Relaxed structures: C2/c Ta2O5(110) on Fm-3m NaCl(110)

3 cells of Ta2O5(110) on 5 of NaCl(110), with [1-10] along [1-1-2]; the film is strained by +1.8% and −2.7% in the plane and +0.2% along its normal. The learned potential PET-MAD placed the film on the substrate, for up to three pairs of terminations. DFT then relaxed up to 6 Å on each side of the interface, with the rest of the substrate held and the rest of the film rigid, and the same atoms of each slab alone.

The interface (50 Cl, 50 Na, 120 O and 48 Ta atoms), relaxed in r2SCAN+rVV10:
268
Lattice="3.9255 5.5514 0 -11.7764 11.1029 0 0 0 50.4" pbc="T T F"
Cl -5.883 5.551 6.605
Cl -1.958 5.551 6.605
Cl 1.968 5.551 6.605
Cl -9.809 11.103 6.605
Cl -5.883 11.103 6.605
Na -1.967 2.779 6.805
Na 1.958 2.779 6.805
Na -5.893 8.33 6.805
Na -1.967 8.33 6.805
Na -5.893 13.882 6.805
Na -3.919 5.554 8.524
Na 0.006 5.554 8.524
Na -11.77 11.105 8.524
Na -7.845 11.105 8.524
Na -3.919 11.105 8.524
Cl -0.001 2.776 8.618
Cl -7.852 8.328 8.618
Cl -3.927 8.328 8.618
Cl -0.001 8.328 8.618
Cl -7.852 13.879 8.618
Cl -5.887 5.551 10.544
Cl -1.962 5.551 10.544
Cl 1.964 5.551 10.544
Cl -9.813 11.103 10.544
Cl -5.887 11.103 10.544
Na -1.966 2.776 10.592
Na 1.959 2.776 10.592
Na -5.891 8.328 10.592
Na -1.966 8.328 10.592
Na -5.891 13.879 10.592
Na 0 0 12.526
Cl 0 2.776 12.526
Na -3.925 5.551 12.526
Na 0 5.551 12.526
Cl -7.851 8.327 12.526
Cl -3.925 8.327 12.526
Cl 0 8.327 12.526
Na -7.851 11.103 12.526
Na -3.925 11.103 12.526
Cl -7.851 13.879 12.526
Na -1.963 2.776 14.489
Na 1.963 2.776 14.489
Cl -5.888 5.551 14.489
Cl -1.963 5.551 14.489
Cl 1.963 5.551 14.489
Na -5.888 8.327 14.489
Na -1.963 8.327 14.489
Cl -9.814 11.103 14.489
Cl -5.888 11.103 14.489
Na -5.888 13.879 14.489
Na 0 0 16.452
Cl 0 2.776 16.452
Na -3.925 5.551 16.452
Na 0 5.551 16.452
Cl -7.851 8.327 16.452
Cl -3.925 8.327 16.452
Cl 0 8.327 16.452
Na -7.851 11.103 16.452
Na -3.925 11.103 16.452
Cl -7.851 13.879 16.452
Na -1.963 2.776 18.414
Na 1.963 2.776 18.414
Cl -5.888 5.551 18.414
Cl -1.963 5.551 18.414
Cl 1.963 5.551 18.414
Na -5.888 8.327 18.414
Na -1.963 8.327 18.414
Cl -9.814 11.103 18.414
Cl -5.888 11.103 18.414
Na -5.888 13.879 18.414
Na -0.01 0.015 20.336
Cl -0.038 2.791 20.304
Cl -7.809 13.896 20.302
Na -3.973 5.547 20.45
Na -0.07 5.534 20.368
Cl -7.803 8.331 20.432
Cl -3.921 8.322 20.444
Cl -0.035 8.309 20.428
Na -7.778 11.128 20.362
Na -3.887 11.101 20.5
Cl 1.867 5.536 22.244
Cl -9.765 11.168 22.19
Na -9.776 13.916 22.185
Na -1.951 2.695 22.336
Na -5.854 13.972 22.327
Na -1.941 8.294 22.395
Na -5.919 8.374 22.419
Cl -5.844 11.176 22.419
Cl -5.838 5.532 22.496
Cl -2.122 5.469 22.514
Na -0.02 0.048 24.041
Cl 0.119 2.547 24.009
Na -7.874 11.691 24.076
Cl -7.847 14.201 24.05
Na -0.081 5.059 24.192
Cl -3.913 8.293 24.32
Cl 0.129 7.722 24.557
Na -4.16 5.437 24.678
Cl -8.119 9.173 24.705
O -8.14 11.731 26.412
Na -5.022 11.722 26.442
O -1.643 2.808 26.48
O 0.353 5.099 26.461
O -3.019 10.12 26.466
O -4.805 6.651 26.598
O -6.105 13.871 26.708
Ta 1.054 6.867 26.824
Ta -4.1 8.452 26.782
Ta -9.245 10.058 26.805
O -10.752 10.93 27.298
O -5.569 9.273 27.412
O -8.62 14.585 27.431
O -2.042 5.537 27.481
O -7.27 7.272 27.467
Ta -0.818 3.973 27.712
O -0.326 7.558 27.692
Ta -7.549 12.989 27.75
Ta -2.154 11.22 27.78
O 2.284 6.154 28.049
O -3.005 8.042 28.214
O -8.229 9.828 28.305
O 0.437 2.821 28.524
O -4.812 4.562 28.569
O -6.164 11.919 28.563
Ta -8.321 15.921 28.755
Ta -1.8 6.73 28.938
Ta -6.989 8.486 28.911
O -2.25 3.448 29.064
O -3.613 10.797 29.082
O -8.879 12.572 29.105
O -5.566 7.093 29.338
O -6.931 14.491 29.35
O -0.339 5.311 29.35
O 2.139 4.119 29.983
O -11.326 11.594 30.017
O -4.413 13.315 30.034
Ta 1.427 2.079 30.074
Ta -3.727 3.89 30.087
O -3.123 5.929 30.058
O -6.044 9.671 30.141
Ta -5.091 11.29 30.095
O -0.848 7.886 30.215
O 1.629 6.707 31.007
O -3.606 8.531 31.021
O -8.852 10.384 31.029
Ta 0.55 5.128 31.103
Ta -4.694 6.955 31.123
Ta -6.024 14.368 31.085
O -0.057 3.116 31.189
O -1.365 10.51 31.197
O -6.594 12.349 31.193
O -2.768 3.814 31.85
O -4.077 11.216 31.85
O -9.311 13.066 31.85
O -0.887 5.634 32.119
O -6.122 7.484 32.119
O -7.43 14.886 32.119
Ta -1.43 2.211 32.321
Ta -2.739 9.613 32.321
Ta -7.973 11.464 32.321
O 1.665 4.538 32.61
O -3.569 6.389 32.61
O -4.877 13.791 32.61
O -0.257 1.033 33.092
O -1.566 8.435 33.092
O -6.8 10.286 33.092
Ta -2.4 5.211 33.383
Ta -3.708 12.613 33.383
Ta -8.942 14.463 33.383
O 0.986 7.339 33.589
O -4.248 9.19 33.589
O -9.482 11.04 33.589
O -1.06 3.607 33.855
O -2.368 11.009 33.855
O -7.602 12.859 33.855
O 1.467 2.459 34.501
O -3.767 4.31 34.501
O -5.075 11.711 34.501
Ta -0.426 7.868 34.625
Ta -5.66 9.718 34.625
Ta -10.894 11.569 34.625
O -1.512 6.281 34.693
O -6.746 8.131 34.693
O -8.055 15.533 34.693
O 0.973 5.082 35.528
O -4.261 6.933 35.528
O -5.569 14.334 35.528
Ta -0.118 3.5 35.596
Ta -5.352 5.35 35.596
Ta -6.661 12.752 35.596
O -0.702 1.505 35.722
O -2.01 8.907 35.722
O -7.244 10.757 35.722
O 0.518 7.758 36.367
O -4.716 9.608 36.367
O -9.95 11.459 36.367
O -1.527 4.026 36.636
O -2.835 11.428 36.636
O -8.069 13.278 36.636
Ta 1.856 6.155 36.838
Ta -3.378 8.006 36.838
Ta -8.612 9.856 36.838
O 1.025 2.931 37.127
O -4.208 4.781 37.127
O -5.517 12.183 37.127
O 3.029 4.977 37.609
O -2.205 6.828 37.609
O -7.439 8.678 37.609
Ta -3.039 3.603 37.9
Ta -4.348 11.005 37.9
Ta -9.582 12.856 37.9
O 0.347 5.732 38.106
O -4.887 7.582 38.106
O -6.196 14.984 38.106
O -1.699 1.999 38.372
O -3.008 9.401 38.372
O -8.242 11.252 38.372
O -0.487 8.263 39.043
O -5.721 10.113 39.043
O -10.955 11.964 39.043
Ta -1.079 6.266 39.102
Ta -6.313 8.117 39.102
Ta -7.622 15.519 39.102
O -2.157 4.684 39.173
O -3.465 12.086 39.173
O -8.699 13.937 39.173
O 0.265 3.467 40.046
O -4.969 5.318 40.046
O -6.277 12.719 40.046
Ta -0.73 1.891 40.177
O 2.552 5.437 40.155
O -2.682 7.288 40.155
O -7.916 9.139 40.155
Ta -2.038 9.293 40.177
Ta -7.272 11.143 40.177
O -0.212 6.077 40.885
O -5.446 7.927 40.885
O -6.754 15.329 40.885
O -2.188 2.4 41.227
O -3.496 9.802 41.227
O -8.73 11.652 41.227
Ta 1.222 4.66 41.299
Ta -4.012 6.51 41.299
Ta -5.32 13.912 41.299
O 0.345 1.139 41.695
O -0.964 8.541 41.695
O -6.198 10.392 41.695
O -2.763 5.117 41.764
O -4.072 12.519 41.764
O -9.306 14.369 41.764
Ta 0.293 7.432 42.544
Ta -4.941 9.283 42.544
Ta -10.175 11.133 42.544
O -0.141 3.796 42.626
O -5.375 5.647 42.626
O -6.683 13.049 42.626
O 1.486 5.864 42.734
O -3.748 7.715 42.734
O -8.982 9.565 42.734
Ta -1.68 4.58 43.126
Ta -2.988 11.982 43.126
Ta -8.222 13.833 43.126
O -1.003 6.274 43.646
O -6.237 8.124 43.646
O -7.546 15.526 43.646
O -2.834 3.175 43.8
O -4.143 10.577 43.8
O -9.376 12.428 43.8

The strained slab of C2/c Ta2O5(110) alone (120 O and 48 Ta atoms), relaxed in r2SCAN+rVV10:
168
Lattice="3.9255 5.5514 0 -11.7764 11.1029 0 0 0 30.72" pbc="T T F"
O -1.642 2.634 6.671
O -2.951 10.036 6.671
O -8.185 11.887 6.671
O 0.44 5.073 6.819
O -4.794 6.923 6.819
O -6.103 14.325 6.819
Ta 1.129 6.767 7.333
Ta -4.105 8.617 7.333
Ta -9.339 10.468 7.333
O -2.038 5.506 7.726
O -7.272 7.357 7.726
O -8.58 14.759 7.726
O -0.403 7.553 7.846
O -5.637 9.404 7.846
O -10.871 11.254 7.846
Ta -0.85 3.926 7.915
Ta -6.084 5.776 7.915
Ta -7.393 13.178 7.915
O 2.208 6.239 8.703
O -3.026 8.09 8.703
O -8.26 9.94 8.703
O 0.398 2.822 8.787
O -4.836 4.672 8.787
O -6.144 12.074 8.787
O -2.301 3.425 9.239
Ta -1.77 6.701 9.174
Ta -7.004 8.551 9.174
O -3.61 10.827 9.239
O -8.844 12.677 9.239
Ta -8.313 15.953 9.174
O -0.342 5.286 9.584
O -5.576 7.137 9.584
O -6.884 14.539 9.584
Ta -3.757 3.929 10.305
O 2.128 4.08 10.316
O -3.106 5.931 10.316
Ta -5.065 11.33 10.305
Ta -10.299 13.181 10.305
O -4.414 13.333 10.316
O -0.813 7.892 10.428
O -6.047 9.742 10.428
O -11.281 11.593 10.428
O 1.609 6.689 11.287
O -3.625 8.54 11.287
O -8.859 10.39 11.287
O -0.064 3.11 11.429
Ta 0.531 5.108 11.364
Ta -4.703 6.958 11.364
O -1.372 10.512 11.429
O -6.606 12.363 11.429
Ta -6.011 14.36 11.364
O -2.775 3.817 12.097
O -4.083 11.219 12.097
O -9.317 13.069 12.097
O -0.894 5.637 12.367
O -6.128 7.487 12.367
O -7.436 14.889 12.367
Ta -1.436 2.214 12.569
Ta -2.745 9.616 12.569
Ta -7.979 11.467 12.569
O 1.659 4.541 12.857
O -3.575 6.392 12.857
O -4.884 13.794 12.857
O -0.264 1.036 13.34
O -1.572 8.438 13.34
O -6.806 10.289 13.34
Ta -2.406 5.214 13.63
Ta -3.715 12.616 13.63
Ta -8.949 14.466 13.63
O 0.98 7.342 13.837
O -4.254 9.193 13.837
O -9.488 11.043 13.837
O -1.066 3.61 14.102
O -2.375 11.012 14.102
O -7.609 12.862 14.102
O 1.461 2.462 14.748
O -3.773 4.313 14.748
O -5.081 11.714 14.748
O -1.519 6.284 14.94
Ta -0.432 7.871 14.873
O -6.753 8.134 14.94
Ta -5.666 9.721 14.873
Ta -10.9 11.572 14.873
O -8.061 15.536 14.94
Ta -0.125 3.503 15.843
O 0.967 5.085 15.776
Ta -5.359 5.353 15.843
O -4.267 6.936 15.776
Ta -6.667 12.755 15.843
O -5.575 14.337 15.776
O -0.708 1.508 15.969
O -2.016 8.91 15.969
O -7.25 10.76 15.969
O 0.511 7.761 16.614
O -4.723 9.611 16.614
O -9.957 11.461 16.614
O -1.533 4.029 16.884
O -2.842 11.431 16.884
O -8.076 13.281 16.884
Ta 1.85 6.158 17.085
Ta -3.384 8.009 17.085
Ta -8.618 9.859 17.085
O 1.019 2.934 17.374
O -4.215 4.784 17.374
O -5.523 12.186 17.374
O 3.022 4.98 17.856
O -2.212 6.831 17.856
O -7.446 8.681 17.856
Ta -3.046 3.606 18.147
Ta -4.354 11.008 18.147
Ta -9.588 12.859 18.147
O 0.34 5.735 18.354
O -4.894 7.585 18.354
O -6.202 14.987 18.354
O -1.706 2.002 18.619
O -3.014 9.404 18.619
O -8.248 11.255 18.619
Ta -1.085 6.269 19.349
Ta -6.319 8.12 19.349
O -0.493 8.266 19.29
O -5.727 10.116 19.29
O -10.961 11.967 19.29
Ta -7.628 15.522 19.349
O -2.163 4.687 19.42
O -3.472 12.089 19.42
O -8.706 13.94 19.42
O 0.259 3.47 20.293
O -4.975 5.321 20.293
O -6.283 12.722 20.293
Ta -0.736 1.894 20.424
O 2.546 5.44 20.403
O -2.688 7.291 20.403
O -7.922 9.142 20.403
Ta -2.045 9.296 20.424
Ta -7.278 11.146 20.424
O -0.218 6.08 21.132
O -5.452 7.93 21.132
O -6.76 15.332 21.132
O -2.194 2.403 21.474
Ta 1.216 4.663 21.546
Ta -4.018 6.513 21.546
O -3.502 9.805 21.474
O -8.736 11.655 21.474
Ta -5.326 13.915 21.546
O 0.338 1.142 21.942
O -0.97 8.544 21.942
O -6.204 10.395 21.942
O -2.77 5.12 22.012
O -4.078 12.522 22.012
O -9.312 14.372 22.012
Ta 0.287 7.435 22.791
Ta -4.947 9.286 22.791
Ta -10.181 11.136 22.791
O -0.147 3.799 22.874
O -5.381 5.65 22.874
O -6.689 13.052 22.874
O 1.48 5.867 22.981
O -3.754 7.718 22.981
O -8.988 9.568 22.981
Ta -1.686 4.583 23.373
Ta -2.995 11.985 23.373
Ta -8.229 13.836 23.373
O -1.009 6.277 23.893
O -6.243 8.127 23.893
O -7.552 15.529 23.893
O -2.84 3.178 24.047
O -4.149 10.58 24.047
O -9.383 12.431 24.047
